Relaxed surfaces of Ta3V6Hg2B16 (Immm)

Miller indices refer to the conventional cell with roughly a = 3.0 Å, b = 3.1 Å, c = 54.6 Å. A slab's termination, or an adsorbate's site, needn't be the most stable one. Unless it was free, the lattice is the bulk crystal's, which may come from another functional.

A (001) slab (16 B, 2 Hg, 3 Ta and 6 V atoms), relaxed in r2SCAN:
27
Lattice="3.007 0 0 0 3.0785 0 0 0 40.2214" pbc="T T F"
Hg 0 0 7.554
Ta 1.503 1.539 9.671
B 0 0 10.57
B 1.503 0 11.428
V 0 1.539 12.297
B 1.503 0 13.163
B 0 0 14.017
V 1.503 1.539 14.874
B 0 0 15.735
B 1.503 0 16.587
V 0 1.539 17.449
B 1.503 0 18.301
B 0 0 19.184
Ta 1.503 1.539 20.111
B 0 0 21.037
B 1.503 0 21.92
V 0 1.539 22.773
B 1.503 0 23.634
B 0 0 24.486
V 1.503 1.539 25.348
B 0 0 26.204
B 1.503 0 27.058
V 0 1.539 27.924
B 1.503 0 28.793
B 0 0 29.651
Ta 1.503 1.539 30.55
Hg 0 0 32.668

A (001) slab with O added as an adsorbate (64 B, 8 Hg, 1 O, 12 Ta and 24 V atoms), relaxed in r2SCAN with the first 96 atoms held:
109
Lattice="0 6.157 0 -6.0139 -3.0785 0 0 0 40.2214" pbc="T T F"
Hg -3.007 0 6.304
Hg 0 0 6.304
Hg -3.007 3.079 6.304
Hg 0 3.079 6.304
Ta -4.51 -1.539 8.421
Ta -4.51 1.539 8.421
Ta -1.503 1.539 8.421
Ta -1.503 4.618 8.421
B -3.007 0 9.32
B 0 0 9.32
B -3.007 3.079 9.32
B 0 3.079 9.32
B -4.51 0 10.178
B -1.503 0 10.178
B -4.51 3.079 10.178
B -1.503 3.079 10.178
V -3.007 -1.539 11.047
V -3.007 1.539 11.047
V 0 1.539 11.047
V 0 4.618 11.047
B -4.51 0 11.913
B -1.503 0 11.913
B -4.51 3.079 11.913
B -1.503 3.079 11.913
B -3.007 0 12.767
B 0 0 12.767
B -3.007 3.079 12.767
B 0 3.079 12.767
V -4.51 -1.539 13.624
V -4.51 1.539 13.624
V -1.503 1.539 13.624
V -1.503 4.618 13.624
B -3.007 0 14.485
B 0 0 14.485
B -3.007 3.079 14.485
B 0 3.079 14.485
B -4.51 0 15.337
B -1.503 0 15.337
B -4.51 3.079 15.337
B -1.503 3.079 15.337
V -3.007 -1.539 16.199
V -3.007 1.539 16.199
V 0 1.539 16.199
V 0 4.618 16.199
B -4.51 0 17.051
B -1.503 0 17.051
B -4.51 3.079 17.051
B -1.503 3.079 17.051
B -3.007 0 17.934
B 0 0 17.934
B -3.007 3.079 17.934
B 0 3.079 17.934
Ta -4.51 -1.539 18.861
Ta -4.51 1.539 18.861
Ta -1.503 1.539 18.861
Ta -1.503 4.618 18.861
B -3.007 0 19.787
B 0 0 19.787
B -3.007 3.079 19.787
B 0 3.079 19.787
B -4.51 0 20.67
B -1.503 0 20.67
B -4.51 3.079 20.67
B -1.503 3.079 20.67
V -3.007 -1.539 21.523
V -3.007 1.539 21.523
V 0 1.539 21.523
V 0 4.618 21.523
B -4.51 0 22.384
B -1.503 0 22.384
B -4.51 3.079 22.384
B -1.503 3.079 22.384
B -3.007 0 23.236
B 0 0 23.236
B -3.007 3.079 23.236
B 0 3.079 23.236
V -4.51 -1.539 24.098
V -4.51 1.539 24.098
V -1.503 1.539 24.098
V -1.503 4.618 24.098
B -3.007 0 24.954
B 0 0 24.954
B -3.007 3.079 24.954
B 0 3.079 24.954
B -4.51 0 25.808
B -1.503 0 25.808
B -4.51 3.079 25.808
B -1.503 3.079 25.808
V -3.007 -1.539 26.674
V -3.007 1.539 26.674
V 0 1.539 26.674
V 0 4.618 26.674
B -4.51 0 27.543
B -1.503 0 27.543
B -4.51 3.079 27.543
B -1.503 3.079 27.543
B -6.007 0 28.382
B -2.984 0 28.447
B -0.025 0 28.445
B -3.017 3.079 28.383
Ta -4.513 -1.54 29.236
Ta -4.513 1.54 29.237
Ta -1.505 1.621 29.389
Ta -1.505 4.537 29.389
O -1.508 3.08 30.742
Hg -4.735 0 31.723
Hg -4.459 3.079 31.732
Hg -1.577 0.007 32.047
Hg -1.898 3.088 33.406
